Relaxed structures: F-43m ZnS(110) on P21/m TiS3(10-1)

3 cells of ZnS(110) on 2 of TiS3(10-1), with [1-1-2] along [010]; the film is strained by +3.5% and +2.6% in the plane and −2.0% along its normal. The learned potential PET-MAD placed the film on the substrate, for up to three pairs of terminations. DFT then relaxed up to 6 Å on each side of the interface, with the rest of the substrate held and the rest of the film rigid, and the same atoms of each slab alone.

The interface (90 S, 20 Ti and 30 Zn atoms), relaxed in r2SCAN+rVV10:
140
Lattice="6.8057 0 0 0 9.5479 0 0 0 53.76" pbc="T T F"
S 0.852 6.166 6.841
S 4.255 6.166 6.841
S 0.847 2.989 7.022
S 4.25 2.989 7.022
S 2.553 8.893 7.161
S 5.955 8.893 7.161
Ti 2.552 4.705 7.69
Ti 5.955 4.705 7.69
Ti 0.85 7.973 8.713
Ti 4.253 7.973 8.713
S 2.553 0.204 9.01
S 5.956 0.204 9.01
S 0.852 3.477 9.018
S 4.255 3.477 9.018
S 2.554 6.388 9.51
S 5.957 6.388 9.51
S 0.851 8.185 11.379
S 4.253 8.185 11.379
S 2.552 1.445 11.766
S 5.955 1.445 11.766
S 0.851 4.786 11.756
S 4.253 4.786 11.756
Ti 2.552 6.562 12.093
Ti 5.955 6.562 12.093
Ti 0.851 0.463 13.296
Ti 4.253 0.463 13.296
S 2.552 2.239 13.633
S 5.955 2.239 13.633
S 0.851 5.58 13.623
S 4.253 5.58 13.623
S 2.552 8.388 14.011
S 5.955 8.388 14.011
S 0.851 0.649 15.943
S 4.253 0.649 15.943
S 2.552 3.457 16.33
S 5.955 3.457 16.33
S 0.851 6.798 16.32
S 4.253 6.798 16.32
Ti 2.552 8.574 16.657
Ti 5.955 8.574 16.657
Ti 0.851 2.474 17.86
Ti 4.253 2.474 17.86
S 2.552 4.25 18.198
S 5.955 4.25 18.198
S 0.851 7.592 18.188
S 4.253 7.592 18.188
S 2.552 0.852 18.575
S 5.955 0.852 18.575
S 0.851 2.661 20.507
S 4.253 2.661 20.507
S 2.552 5.469 20.894
S 5.955 5.469 20.894
S 0.851 8.81 20.884
S 4.253 8.81 20.884
Ti 2.552 1.038 21.222
Ti 5.955 1.038 21.222
Ti 0.851 4.486 22.424
Ti 4.253 4.486 22.424
S 0.851 0.056 22.752
S 4.253 0.056 22.752
S 2.552 6.262 22.762
S 5.955 6.262 22.762
S 2.545 2.861 23.135
S 5.963 2.853 23.134
S 4.27 4.654 24.993
S 0.835 4.665 25.078
S 4.225 1.273 25.437
S 0.861 1.265 25.527
S 2.482 7.441 25.465
S 5.991 7.634 25.646
Ti 5.953 3.023 25.786
Ti 2.561 3.061 25.791
Ti 4.212 6.364 26.831
Ti 0.886 6.374 27.033
S 4.279 2.066 27.316
S 0.859 2.138 27.372
S 2.599 8.172 27.378
S 5.899 4.864 27.646
S 2.628 4.82 27.709
S 5.924 8.044 27.655
S 0.866 6.326 30.001
Zn 5.658 5.128 30.133
S 3.16 9.356 30.099
S 5.464 2.849 30.164
Zn 3.433 1.998 30.58
Zn 1.147 8.487 30.597
Zn 2.069 5.418 31.813
S 4.313 6.149 31.821
Zn 4.301 8.502 31.919
Zn 6.58 2.195 32.026
S 1.974 3.052 31.97
S 6.494 9.392 32.054
Zn 3.172 2.2 33.836
Zn 5.431 5.4 33.773
S 0.89 6.171 33.763
S 3.142 9.365 33.811
S 5.388 3.032 33.859
Zn 0.923 8.526 33.866
Zn 6.573 2.196 35.674
S 1.999 3.011 35.672
Zn 2.036 5.379 35.674
S 4.268 6.193 35.672
Zn 4.304 8.562 35.674
S 6.536 9.376 35.672
Zn 3.17 2.196 37.535
S 5.402 3.011 37.533
Zn 5.439 5.379 37.535
S 0.865 6.193 37.533
Zn 0.902 8.562 37.535
S 3.134 9.376 37.533
Zn 6.573 2.196 39.395
S 1.999 3.011 39.394
Zn 2.036 5.379 39.395
S 4.268 6.193 39.394
Zn 4.304 8.562 39.395
S 6.536 9.376 39.394
Zn 3.17 2.196 41.257
S 5.402 3.011 41.255
Zn 5.439 5.379 41.257
S 0.865 6.193 41.255
Zn 0.902 8.562 41.257
S 3.134 9.376 41.255
Zn 6.583 2.192 43.09
S 2.014 3.002 43.13
Zn 2.046 5.375 43.09
S 4.283 6.185 43.13
Zn 4.315 8.558 43.09
S 6.551 9.368 43.13
Zn 3.178 2.193 45.045
S 5.407 3.009 44.973
Zn 5.447 5.375 45.045
S 0.87 6.192 44.973
Zn 0.909 8.558 45.045
S 3.139 9.374 44.973
Zn 0.089 1.975 46.381
Zn 2.357 5.157 46.381
Zn 4.626 8.34 46.381
S 2.056 2.973 46.914
S 4.324 6.156 46.914
S 6.593 9.338 46.914

The strained slab of F-43m ZnS(110) alone (30 S and 30 Zn atoms), relaxed in r2SCAN+rVV10:
60
Lattice="6.8057 0 0 0 9.5479 0 0 0 30.24" pbc="T T F"
S 5.459 2.971 6.671
S 0.922 6.153 6.671
S 3.191 9.336 6.671
Zn 3.492 1.973 7.203
Zn 5.76 5.155 7.203
Zn 1.224 8.338 7.203
Zn 6.581 2.191 8.539
Zn 2.044 5.374 8.539
Zn 4.313 8.556 8.539
S 2.005 3.007 8.612
S 4.273 6.19 8.612
S 6.542 9.373 8.612
Zn 3.181 2.19 10.492
S 5.417 3.001 10.457
Zn 5.45 5.373 10.492
S 0.88 6.183 10.457
Zn 0.913 8.555 10.492
S 3.149 9.366 10.457
Zn 6.572 2.195 12.329
S 1.999 3.009 12.328
Zn 2.035 5.378 12.329
S 4.267 6.192 12.328
Zn 4.304 8.56 12.329
S 6.536 9.375 12.328
Zn 3.17 2.195 14.19
S 5.402 3.009 14.189
Zn 5.438 5.378 14.19
S 0.865 6.192 14.189
Zn 0.901 8.56 14.19
S 3.133 9.375 14.189
S 1.999 3.009 16.05
S 4.267 6.192 16.05
S 6.536 9.375 16.05
Zn 6.572 2.195 16.051
Zn 2.035 5.378 16.051
Zn 4.304 8.56 16.051
Zn 3.17 2.195 17.912
S 5.402 3.009 17.911
Zn 5.438 5.378 17.912
S 0.865 6.192 17.911
Zn 0.901 8.56 17.912
S 3.133 9.375 17.911
Zn 6.583 2.191 19.746
Zn 2.046 5.374 19.746
Zn 4.314 8.556 19.746
S 2.014 3.001 19.785
S 4.282 6.184 19.785
S 6.551 9.366 19.785
S 5.407 3.007 21.629
S 0.87 6.19 21.629
S 3.138 9.373 21.629
Zn 3.178 2.192 21.701
Zn 5.446 5.374 21.701
Zn 0.909 8.557 21.701
Zn 0.088 1.973 23.037
Zn 2.357 5.156 23.037
Zn 4.625 8.338 23.037
S 2.055 2.972 23.569
S 4.324 6.154 23.569
S 6.593 9.337 23.569
